Relaxed structures from a DFT study of C on Si's site at the Lomer edge dislocation in Si (Fd-3m)

They can include metastable forms and reference structures, such as a clean host or a free molecule. Learned potentials proposed many of the starting structures, and made any amorphous part.

The defect in the dipole's cell (CSi559), relaxed in r2SCAN:
560
Lattice="19.118 -19.3038 -1.9265 19.1181 19.3038 1.9234 0 0 15.3992" pbc="T T T"
Si 19.195 -17.249 -0.001
Si 21.213 -15.867 -0.002
Si 17.385 -15.842 -0.002
Si 15.891 -11.678 0
Si 19.623 -11.74 -0.003
Si 23.466 -11.731 -0.003
Si 12.082 -11.622 -0.044
Si 25.447 -10.366 -0.003
Si 14.013 -10.34 -0.026
Si 17.78 -10.317 -0.001
Si 21.548 -10.345 -0.003
Si 8.274 -6.476 -0.001
Si 12.113 -6.475 -0.001
Si 15.822 -6.316 0.001
Si 19.53 -6.193 -0.001
Si 23.398 -6.16 -0.002
Si 27.351 -6.027 -0.003
Si 31.273 -6.028 -0.002
Si 10.193 -5.24 -0.001
Si 6.491 -5.026 -0.001
Si 13.896 -5.026 -0.001
Si 17.575 -4.82 0
Si 21.394 -4.804 -0.002
Si 25.29 -4.73 -0.003
Si 33.333 -4.731 -0.003
Si 29.312 -4.561 -0.003
Si 9.002 -1.245 -0.001
Si 11.385 -1.246 0
Si 5.408 -0.767 0
Si 14.979 -0.766 -0.001
Si 1.535 -0.711 0
Si 18.852 -0.71 -0.002
Si 22.729 -0.661 -0.004
Si 35.895 -0.661 -0.005
Si 26.682 -0.497 -0.029
Si 31.943 -0.497 -0.029
Si 29.312 4.002 1.802
Si 18.848 -18.593 1.924
Si 17.577 -14.485 1.923
Si 21.393 -14.495 1.923
Si 19.529 -13.106 1.923
Si 23.394 -13.134 1.923
Si 15.824 -12.992 1.923
Si 10.194 -9.024 1.92
Si 14.027 -9.045 1.907
Si 17.779 -8.984 1.924
Si 21.55 -8.953 1.922
Si 25.449 -8.929 1.922
Si 29.312 -8.922 1.922
Si 8.266 -7.756 1.921
Si 12.122 -7.756 1.92
Si 15.873 -7.647 1.915
Si 19.624 -7.561 1.923
Si 23.469 -7.564 1.922
Si 27.375 -7.476 1.922
Si 10.193 -3.996 1.926
Si 6.583 -3.725 1.925
Si 13.804 -3.726 1.924
Si 17.387 -3.466 1.926
Si 21.218 -3.431 1.922
Si 25.174 -3.318 1.913
Si 33.45 -3.318 1.912
Si 29.312 -3.09 1.917
Si 8.505 -2.48 1.924
Si 11.882 -2.481 1.925
Si 4.986 -2.102 1.925
Si 15.401 -2.101 1.924
Si 19.196 -2.056 1.924
Si 23.059 -2.013 1.921
Si 35.565 -2.013 1.92
Si 27.07 -1.857 1.907
Si 31.554 -1.856 1.906
Si 7.937 1.895 1.924
Si 12.45 1.895 1.924
Si 3.935 2.021 1.925
Si 16.452 2.022 1.923
Si 20.312 2.055 1.923
Si 24.111 2.104 1.923
Si 34.514 2.105 1.922
Si 27.629 2.488 1.918
Si 30.996 2.487 1.919
Si 10.193 3.111 1.924
Si 6.042 3.343 1.924
Si 14.345 3.343 1.924
Si 18.293 3.438 1.923
Si 22.121 3.462 1.923
Si 25.705 3.729 1.916
Si 32.919 3.729 1.916
Si 8.256 7.486 1.924
Si 12.131 7.486 1.924
Si 16.039 7.572 1.924
Si 19.884 7.563 1.922
Si 23.615 7.626 1.924
Si 27.424 7.683 1.881
Si 10.194 8.93 1.924
Si 14.058 8.938 1.924
Si 17.958 8.958 1.923
Si 21.726 8.988 1.924
Si 25.493 8.964 1.897
Si 29.312 9.002 1.916
Si 23.684 12.987 1.925
Si 16.108 13.143 1.924
Si 19.975 13.11 1.925
Si 18.111 14.5 1.924
Si 21.93 14.483 1.925
Si 19.197 -17.249 3.849
Si 21.214 -15.866 3.848
Si 17.388 -15.841 3.848
Si 15.89 -11.682 3.849
Si 19.626 -11.738 3.849
Si 23.468 -11.73 3.848
Si 12.113 -11.575 3.849
Si 25.448 -10.364 3.848
Si 14.036 -10.308 3.85
Si 17.78 -10.32 3.849
Si 21.55 -10.343 3.848
Si 8.274 -6.483 3.849
Si 12.114 -6.483 3.848
Si 15.81 -6.336 3.848
Si 19.53 -6.193 3.847
Si 23.401 -6.155 3.844
Si 27.352 -6.024 3.845
Si 31.273 -6.025 3.846
Si 10.194 -5.246 3.849
Si 6.493 -5.03 3.849
Si 13.895 -5.03 3.848
Si 17.566 -4.833 3.848
Si 21.394 -4.802 3.846
Si 25.294 -4.722 3.841
Si 33.33 -4.722 3.841
Si 29.313 -4.557 3.844
Si 9.002 -1.245 3.848
Si 11.385 -1.246 3.849
Si 5.409 -0.767 3.849
Si 14.977 -0.766 3.848
Si 1.539 -0.71 3.849
Si 18.849 -0.71 3.848
Si 22.725 -0.662 3.848
Si 35.9 -0.662 3.846
Si 26.669 -0.53 3.846
Si 31.956 -0.53 3.846
Si 7.545 0.544 3.849
Si 12.842 0.544 3.849
Si 3.603 0.667 3.85
Si 16.784 0.668 3.848
Si 20.658 0.712 3.848
Si 24.532 0.772 3.848
Si 34.093 0.773 3.847
Si 28.123 1.26 3.846
Si 30.501 1.26 3.847
Si 10.193 4.574 3.849
Si 6.169 4.742 3.849
Si 14.219 4.741 3.849
Si 18.113 4.809 3.848
Si 21.929 4.818 3.848
Si 25.609 5.025 3.844
Si 33.015 5.025 3.844
Si 29.312 5.214 3.792
Si 8.231 6.038 3.849
Si 12.156 6.037 3.849
Si 16.11 6.169 3.849
Si 19.977 6.197 3.849
Si 23.682 6.311 3.847
Si 27.403 6.46 3.84
Si 31.221 6.46 3.839
Si 17.957 10.35 3.849
Si 21.727 10.32 3.849
Si 25.48 10.257 3.83
Si 14.058 10.374 3.849
Si 16.038 11.739 3.849
Si 19.881 11.743 3.849
Si 23.634 11.656 3.84
Si 12.131 11.827 3.849
Si 18.287 15.873 3.848
Si 20.309 17.248 3.85
Si 22.119 15.838 3.851
Si 18.849 -18.594 5.773
Si 17.577 -14.486 5.774
Si 21.393 -14.495 5.773
Si 19.529 -13.106 5.773
Si 23.394 -13.134 5.773
Si 15.824 -12.993 5.775
Si 10.195 -9.023 5.779
Si 14.028 -9.044 5.792
Si 17.781 -8.983 5.773
Si 21.552 -8.949 5.773
Si 25.449 -8.927 5.772
Si 29.312 -8.919 5.773
Si 8.266 -7.755 5.777
Si 12.123 -7.755 5.777
Si 15.874 -7.646 5.782
Si 19.625 -7.559 5.773
Si 23.472 -7.557 5.772
Si 27.376 -7.473 5.772
Si 10.193 -3.996 5.772
Si 6.583 -3.725 5.772
Si 13.804 -3.726 5.772
Si 17.385 -3.466 5.77
Si 21.217 -3.432 5.772
Si 25.166 -3.331 5.772
Si 33.458 -3.331 5.772
Si 29.313 -3.1 5.772
Si 8.505 -2.48 5.772
Si 11.882 -2.481 5.773
Si 4.986 -2.102 5.774
Si 15.4 -2.101 5.772
Si 19.195 -2.057 5.771
Si 23.057 -2.015 5.773
Si 35.567 -2.015 5.772
Si 27.061 -1.882 5.773
Si 31.564 -1.882 5.772
Si 7.938 1.895 5.774
Si 12.449 1.895 5.774
Si 3.937 2.021 5.774
Si 16.451 2.022 5.773
Si 20.309 2.055 5.773
Si 24.107 2.103 5.773
Si 34.518 2.104 5.772
Si 27.625 2.488 5.772
Si 30.999 2.487 5.774
Si 10.193 3.111 5.774
Si 6.043 3.344 5.774
Si 14.344 3.343 5.774
Si 18.291 3.438 5.773
Si 22.118 3.462 5.774
Si 25.701 3.728 5.773
Si 32.922 3.728 5.772
Si 29.312 4.001 5.773
Si 8.257 7.487 5.774
Si 12.131 7.487 5.774
Si 16.037 7.573 5.774
Si 19.88 7.565 5.774
Si 23.615 7.622 5.773
Si 27.392 7.729 5.774
Si 10.194 8.932 5.774
Si 14.057 8.939 5.774
Si 17.955 8.96 5.775
Si 21.726 8.984 5.773
Si 25.469 8.995 5.773
Si 29.312 9.007 5.773
Si 23.696 12.968 5.773
Si 16.106 13.148 5.77
Si 19.975 13.11 5.773
Si 18.111 14.502 5.773
Si 21.939 14.471 5.773
Si 19.195 -17.25 7.698
Si 21.213 -15.867 7.698
Si 17.386 -15.843 7.698
Si 15.891 -11.678 7.698
Si 19.624 -11.74 7.699
Si 23.467 -11.731 7.698
Si 12.082 -11.621 7.742
Si 25.447 -10.365 7.697
Si 14.013 -10.339 7.724
Si 17.78 -10.316 7.697
Si 21.549 -10.343 7.697
Si 8.274 -6.475 7.699
Si 12.113 -6.475 7.699
Si 15.822 -6.315 7.697
Si 19.532 -6.192 7.697
Si 23.401 -6.155 7.701
Si 27.351 -6.024 7.699
Si 31.272 -6.025 7.7
Si 10.193 -5.239 7.698
Si 6.491 -5.025 7.699
Si 13.896 -5.025 7.699
Si 17.575 -4.819 7.697
Si 21.396 -4.801 7.698
Si 25.294 -4.721 7.703
Si 33.329 -4.722 7.703
Si 29.312 -4.558 7.7
Si 9.002 -1.246 7.697
Si 11.385 -1.247 7.698
Si 5.41 -0.767 7.698
Si 14.976 -0.767 7.697
Si 1.54 -0.712 7.699
Si 18.848 -0.712 7.697
Si 22.724 -0.662 7.698
Si 35.9 -0.662 7.697
Si 26.668 -0.53 7.699
Si 31.956 -0.531 7.699
Si 7.545 0.544 7.698
Si 12.841 0.544 7.698
Si 3.603 0.667 7.699
Si 16.784 0.667 7.698
Si 20.657 0.71 7.697
Si 24.532 0.772 7.698
Si 34.093 0.772 7.697
Si 28.123 1.26 7.698
Si 30.501 1.259 7.699
Si 10.193 4.574 7.699
Si 6.168 4.742 7.699
Si 14.219 4.741 7.699
Si 18.113 4.809 7.699
Si 21.93 4.818 7.699
Si 25.609 5.025 7.701
Si 33.014 5.025 7.701
Si 8.231 6.038 7.699
Si 12.156 6.037 7.699
Si 16.11 6.169 7.699
Si 19.977 6.197 7.699
Si 23.682 6.311 7.699
Si 27.403 6.46 7.707
Si 31.221 6.46 7.706
Si 21.725 10.321 7.697
Si 25.48 10.258 7.715
Si 14.056 10.376 7.699
Si 17.953 10.354 7.699
Si 16.033 11.746 7.699
Si 19.88 11.744 7.698
Si 23.633 11.656 7.706
Si 12.13 11.831 7.699
Si 22.119 15.837 7.695
Si 18.289 15.871 7.698
Si 20.31 17.247 7.696
Si 29.312 5.214 7.754
Si 18.841 -18.593 9.623
Si 17.571 -14.488 9.625
Si 21.39 -14.497 9.624
Si 19.527 -13.109 9.624
Si 23.393 -13.135 9.623
Si 15.831 -12.983 9.622
Si 10.194 -9.016 9.628
Si 14.044 -9.017 9.623
Si 17.783 -8.981 9.622
Si 21.552 -8.952 9.622
Si 25.449 -8.929 9.622
Si 29.312 -8.921 9.622
Si 8.264 -7.749 9.625
Si 12.124 -7.749 9.625
Si 15.888 -7.628 9.621
Si 19.627 -7.559 9.622
Si 23.47 -7.563 9.622
Si 27.376 -7.476 9.622
Si 10.193 -3.993 9.623
Si 6.582 -3.723 9.623
Si 13.805 -3.723 9.623
Si 17.388 -3.462 9.623
Si 21.219 -3.431 9.623
Si 25.173 -3.318 9.633
Si 33.45 -3.318 9.632
Si 29.312 -3.09 9.627
Si 8.504 -2.478 9.623
Si 11.882 -2.478 9.624
Si 4.985 -2.1 9.624
Si 15.402 -2.099 9.623
Si 19.198 -2.053 9.624
Si 23.059 -2.013 9.625
Si 35.564 -2.013 9.624
Si 27.069 -1.857 9.639
Si 31.553 -1.856 9.638
Si 7.937 1.895 9.623
Si 12.45 1.895 9.623
Si 3.935 2.021 9.624
Si 16.452 2.021 9.623
Si 20.311 2.054 9.623
Si 24.111 2.104 9.624
Si 34.514 2.104 9.622
Si 27.629 2.488 9.627
Si 30.995 2.487 9.627
Si 10.193 3.111 9.624
Si 6.042 3.343 9.623
Si 14.345 3.342 9.624
Si 18.293 3.437 9.624
Si 22.121 3.461 9.623
Si 25.705 3.729 9.629
Si 32.919 3.729 9.629
Si 8.256 7.487 9.623
Si 12.131 7.486 9.624
Si 16.039 7.572 9.624
Si 19.883 7.564 9.624
Si 23.615 7.626 9.622
Si 10.194 8.931 9.623
Si 14.058 8.939 9.624
Si 17.957 8.959 9.623
Si 21.726 8.988 9.622
Si 25.494 8.965 9.648
Si 29.312 9.002 9.63
Si 23.683 12.988 9.62
Si 16.104 13.149 9.627
Si 19.973 13.112 9.623
Si 18.109 14.502 9.624
Si 21.93 14.484 9.621
Si 29.313 4.003 9.744
Si 27.424 7.683 9.666
Si 19.16 -17.245 11.549
Si 21.194 -15.867 11.548
Si 17.336 -15.842 11.548
Si 15.898 -11.674 11.548
Si 19.628 -11.739 11.547
Si 23.469 -11.731 11.547
Si 12.131 -11.562 11.549
Si 25.449 -10.365 11.547
Si 14.05 -10.295 11.549
Si 17.786 -10.315 11.548
Si 21.551 -10.344 11.547
Si 8.273 -6.473 11.549
Si 12.114 -6.473 11.548
Si 15.821 -6.317 11.548
Si 19.53 -6.193 11.547
Si 23.398 -6.16 11.547
Si 27.352 -6.027 11.547
Si 31.273 -6.028 11.547
Si 10.193 -5.238 11.549
Si 6.49 -5.024 11.549
Si 13.897 -5.024 11.549
Si 17.574 -4.82 11.548
Si 21.394 -4.803 11.547
Si 25.29 -4.73 11.548
Si 33.334 -4.731 11.548
Si 29.312 -4.561 11.547
Si 9.002 -1.244 11.548
Si 11.385 -1.245 11.549
Si 5.407 -0.766 11.55
Si 14.979 -0.765 11.549
Si 18.853 -0.709 11.55
Si 35.895 -0.661 11.549
Si 7.543 0.544 11.549
Si 12.843 0.544 11.548
Si 3.599 0.667 11.549
Si 16.788 0.668 11.548
Si 20.665 0.711 11.548
Si 24.541 0.77 11.548
Si 34.085 0.771 11.546
Si 10.194 4.574 11.548
Si 6.167 4.742 11.549
Si 14.22 4.741 11.549
Si 18.116 4.808 11.549
Si 21.936 4.816 11.549
Si 25.601 5.039 11.549
Si 33.024 5.039 11.549
Si 8.231 6.038 11.548
Si 12.156 6.037 11.549
Si 16.112 6.168 11.549
Si 19.98 6.195 11.549
Si 23.675 6.321 11.546
Si 21.723 10.323 11.547
Si 25.462 10.287 11.547
Si 14.057 10.374 11.549
Si 17.954 10.351 11.548
Si 16.036 11.74 11.549
Si 19.878 11.744 11.548
Si 23.618 11.676 11.545
Si 12.13 11.827 11.549
Si 22.117 15.841 11.548
Si 18.287 15.873 11.549
Si 20.307 17.25 11.548
Si 1.535 -0.709 11.551
Si 22.73 -0.661 11.551
Si 26.682 -0.498 11.575
Si 31.943 -0.498 11.574
Si 28.129 1.316 11.584
Si 30.495 1.315 11.585
Si 27.454 6.391 11.607
Si 31.172 6.392 11.606
Si 29.313 5.032 11.856
Si 18.842 -18.594 13.474
Si 17.571 -14.488 13.471
Si 21.39 -14.496 13.472
Si 19.526 -13.109 13.471
Si 23.393 -13.135 13.471
Si 15.831 -12.983 13.474
Si 10.194 -9.016 13.47
Si 14.044 -9.017 13.475
Si 17.783 -8.981 13.474
Si 21.552 -8.952 13.472
Si 25.449 -8.929 13.472
Si 29.312 -8.922 13.472
Si 8.264 -7.749 13.473
Si 12.124 -7.749 13.472
Si 15.888 -7.628 13.476
Si 19.627 -7.559 13.473
Si 23.47 -7.564 13.472
Si 27.376 -7.477 13.472
Si 10.193 -3.993 13.474
Si 6.583 -3.723 13.474
Si 13.805 -3.723 13.474
Si 17.387 -3.463 13.473
Si 21.217 -3.434 13.472
Si 25.165 -3.332 13.472
Si 33.459 -3.333 13.472
Si 29.313 -3.1 13.472
Si 8.505 -2.478 13.473
Si 11.882 -2.479 13.474
Si 4.985 -2.1 13.474
Si 15.402 -2.1 13.473
Si 19.197 -2.055 13.473
Si 23.057 -2.017 13.473
Si 35.567 -2.017 13.472
Si 27.061 -1.883 13.472
Si 31.564 -1.883 13.472
Si 7.934 1.895 13.474
Si 12.454 1.895 13.474
Si 3.922 2.022 13.475
Si 16.467 2.023 13.473
Si 20.349 2.059 13.473
Si 24.188 2.108 13.473
Si 34.438 2.108 13.472
Si 27.84 2.721 13.471
Si 30.784 2.72 13.472
Si 10.194 3.112 13.473
Si 6.035 3.344 13.474
Si 14.352 3.343 13.474
Si 18.314 3.438 13.473
Si 22.173 3.463 13.473
Si 25.777 3.756 13.473
Si 32.848 3.755 13.472
C 29.313 3.95 13.472
Si 8.257 7.486 13.473
Si 12.131 7.486 13.473
Si 16.037 7.572 13.473
Si 19.879 7.565 13.473
Si 23.608 7.63 13.472
Si 27.376 7.741 13.473
Si 10.194 8.931 13.473
Si 14.057 8.938 13.474
Si 17.954 8.959 13.473
Si 21.72 8.99 13.472
Si 25.457 9.008 13.472
Si 29.312 9.003 13.472
Si 23.684 12.987 13.473
Si 16.108 13.143 13.473
Si 19.975 13.11 13.473
Si 18.111 14.5 13.473
Si 21.931 14.483 13.473
Si 29.313 5.032 15.088
Si 27.454 6.391 15.339
Si 31.171 6.391 15.338
Si 7.543 0.544 15.399
Si 12.843 0.544 15.399
Si 3.599 0.667 15.4
Si 16.788 0.667 15.398
Si 20.664 0.71 15.398
Si 24.54 0.771 15.398
Si 34.085 0.771 15.397
Si 28.129 1.316 15.359
Si 30.495 1.316 15.36
Si 10.194 4.574 15.398
Si 6.167 4.742 15.398
Si 14.22 4.741 15.398
Si 18.116 4.808 15.397
Si 21.936 4.817 15.396
Si 25.601 5.04 15.396
Si 33.024 5.039 15.395
Si 8.231 6.037 15.398
Si 12.157 6.037 15.398
Si 16.112 6.168 15.398
Si 19.981 6.195 15.396
Si 23.675 6.322 15.398
Si 21.723 10.323 15.398
Si 25.462 10.286 15.398
Si 14.057 10.374 15.399
Si 17.954 10.351 15.398
Si 16.036 11.739 15.398
Si 19.878 11.744 15.398
Si 23.618 11.675 15.4
Si 12.13 11.827 15.399
Si 22.118 15.84 15.399
Si 18.289 15.87 15.399
Si 20.308 17.248 15.398
